Relaxed crystal structures

BaTaF7 (Pa-3), relaxed in r2SCAN+rVV10:
{"group": "Pa-3", "cell": {"a": 9.829}, "sites": [["Ba", "4a", 0, 0, 0], ["Ba", "4b", 0.5, 0.5, 0.5], ["Ta", "8c", 0.2231, 0.2231, 0.2231], ["F", "8c", 0.3364, 0.3364, 0.3364], ["F", "24d", 0.118, 0.2553, 0.0506], ["F", "24d", 0.3667, 0.2733, 0.0997]]}

In4TaF9 (P-43m), relaxed in r2SCAN+rVV10:
{"group": "P-43m", "cell": {"a": 6.43}, "sites": [["Ta", "1b", 0.5, 0.5, 0.5], ["In", "4e", 0.1816, 0.1816, 0.1816], ["F", "3d", 0.5, 0, 0], ["F", "6g", 0.2038, 0.5, 0.5]]}

Sn2TaF9 (P213), relaxed in r2SCAN+rVV10:
{"group": "P2_13", "cell": {"a": 9.463}, "sites": [["Ta", "4a", 0.9502, 0.9502, 0.9502], ["Sn", "4a", 0.2397, 0.2397, 0.2397], ["Sn", "4a", 0.6985, 0.6985, 0.6985], ["F", "12b", 0.1763, 0.0259, 0.2852], ["F", "12b", 0.0203, 0.1309, 0.896], ["F", "12b", 0.8881, 0.7641, 0.998]]}

Pb2TaF9 (P213), relaxed in r2SCAN+rVV10:
{"group": "P2_13", "cell": {"a": 9.67}, "sites": [["Ta", "4a", 0.9501, 0.9501, 0.9501], ["Pb", "4a", 0.2446, 0.2446, 0.2446], ["Pb", "4a", 0.7098, 0.7098, 0.7098], ["F", "12b", 0.195, 0.0209, 0.2813], ["F", "12b", 0.0212, 0.1223, 0.8885], ["F", "12b", 0.875, 0.772, 0.9954]]}

AgTaF6 (Ia-3), relaxed in r2SCAN+rVV10:
{"group": "Ia-3", "cell": {"a": 9.658}, "sites": [["Ta", "8a", 0, 0, 0], ["Ag", "8b", 0.25, 0.25, 0.25], ["F", "48e", 0.1488, 0.9381, 0.1143]]}

CuTaF6 (R-3), relaxed in r2SCAN:
{"group": "R-3", "cell": {"a": 5.178, "c": 14.458}, "sites": [["Ta", "3a", 0, 0, 0], ["Cu", "3b", 0, 0, 0.5], ["F", "18f", 0.2901, 0.3117, 0.0772]]}

CdTa2F12 (P-1), relaxed in r2SCAN+rVV10:
{"group": "P-1", "cell": {"a": 5.013, "b": 5.593, "c": 8.828, "alpha": 74.78, "beta": 89.94, "gamma": 62.95}, "sites": [["Cd", "1a", 0, 0, 0], ["Ta", "2i", 0.2283, 0.5221, 0.7217], ["F", "2i", 0.1853, 0.2524, 0.2894], ["F", "2i", 0.2143, 0.2744, 0.9265], ["F", "2i", 0.1943, 0.2747, 0.6273], ["F", "2i", 0.2811, 0.7305, 0.8573], ["F", "2i", 0.2909, 0.7407, 0.5427], ["F", "2i", 0.3351, 0.718, 0.2158]]}

Ag3TaF8 (I422), relaxed in r2SCAN:
{"group": "I422", "cell": {"a": 5.438, "c": 11.637}, "sites": [["Ta", "2a", 0, 0, 0], ["Ag", "2b", 0, 0, 0.5], ["Ag", "4d", 0, 0.5, 0.25], ["F", "16k", 0.2755, 0.1428, 0.0944]]}

Ag3TaF8 (C2/c), relaxed in r2SCAN+rVV10:
{"group": "C2/c", "cell": {"a": 11.831, "b": 5.093, "c": 12.412, "beta": 121.74}, "sites": [["Ta", "4e", 0, 0.8824, 0.25], ["Ag", "4b", 0, 0.5, 0], ["Ag", "8f", 0.3043, 0.4598, 0.4139], ["F", "8f", 0.1622, 0.0937, 0.3443], ["F", "8f", 0.1131, 0.6673, 0.4102], ["F", "8f", 0.1247, 0.6633, 0.2232], ["F", "8f", 0.016, 0.0817, 0.117]]}

Na3TaF8 (C2/c), relaxed in r2SCAN:
{"group": "C2/c", "cell": {"a": 11.477, "b": 5.33, "c": 11.142, "beta": 121.53}, "sites": [["Ta", "4e", 0, 0.9335, 0.25], ["Na", "4b", 0, 0.5, 0], ["Na", "8f", 0.2847, 0.4924, 0.3995], ["F", "8f", 0.1738, 0.1225, 0.3618], ["F", "8f", 0.1102, 0.7105, 0.4176], ["F", "8f", 0.1322, 0.737, 0.2141], ["F", "8f", 0.0155, 0.1401, 0.1089]]}

Ag3TaF8 (P1), relaxed in r2SCAN+rVV10:
{"group": "P1", "cell": {"a": 6.491, "b": 9.547, "c": 10.601, "alpha": 100.09, "beta": 94.27, "gamma": 104.32}, "sites": [["Ag", "1a", 0, 0, 0], ["Ag", "1a", 0.0009, 0.9274, 0.6312], ["Ag", "1a", 0.0872, 0.6858, 0.0664], ["Ag", "1a", 0.1249, 0.4198, 0.1473], ["Ag", "1a", 0.273, 0.4791, 0.546], ["Ag", "1a", 0.3787, 0.7681, 0.4754], ["Ag", "1a", 0.424, 0.1094, 0.626], ["Ag", "1a", 0.5043, 0.1986, 0.9819], ["Ag", "1a", 0.6033, 0.8999, 0.2038], ["Ag", "1a", 0.6331, 0.5104, 0.9633], ["Ag", "1a", 0.8263, 0.2038, 0.4376], ["Ag", "1a", 0.845, 0.6217, 0.6931], ["Ta", "1a", 0.2818, 0.1324, 0.3065], ["Ta", "1a", 0.4694, 0.7963, 0.8381], ["Ta", "1a", 0.7863, 0.6129, 0.3293], ["Ta", "1a", 0.991, 0.2945, 0.7958], ["F", "1a", 0.0104, 0.5023, 0.8738], ["F", "1a", 0.0826, 0.1083, 0.8176], ["F", "1a", 0.0944, 0.6512, 0.2845], ["F", "1a", 0.1137, 0.0791, 0.4494], ["F", "1a", 0.1881, 0.3169, 0.3443], ["F", "1a", 0.2006, 0.8217, 0.9023], ["F", "1a", 0.2261, 0.2948, 0.6903], ["F", "1a", 0.242, 0.7259, 0.685], ["F", "1a", 0.2462, 0.9486, 0.1755], ["F", "1a", 0.2552, 0.3641, 0.9278], ["F", "1a", 0.269, 0.2091, 0.1378], ["F", "1a", 0.4242, 0.9964, 0.392], ["F", "1a", 0.4331, 0.6957, 0.9909], ["F", "1a", 0.4437, 0.9867, 0.7899], ["F", "1a", 0.456, 0.5857, 0.7676], ["F", "1a", 0.4725, 0.2624, 0.4624], ["F", "1a", 0.486, 0.5555, 0.2572], ["F", "1a", 0.57, 0.1703, 0.2496], ["F", "1a", 0.6037, 0.9616, 0.988], ["F", "1a", 0.6219, 0.5812, 0.4816], ["F", "1a", 0.6378, 0.8215, 0.6894], ["F", "1a", 0.6793, 0.3042, 0.7928], ["F", "1a", 0.7164, 0.8069, 0.3916], ["F", "1a", 0.7645, 0.77, 0.8918], ["F", "1a", 0.7683, 0.4591, 0.165], ["F", "1a", 0.8028, 0.7234, 0.1812], ["F", "1a", 0.8239, 0.1283, 0.6553], ["F", "1a", 0.8701, 0.4524, 0.3882], ["F", "1a", 0.8851, 0.2427, 0.9584], ["F", "1a", 0.9371, 0.3957, 0.6465], ["F", "1a", 0.9707, 0.0699, 0.2329], ["F", "1a", 0.9978, 0.7235, 0.4878]]}
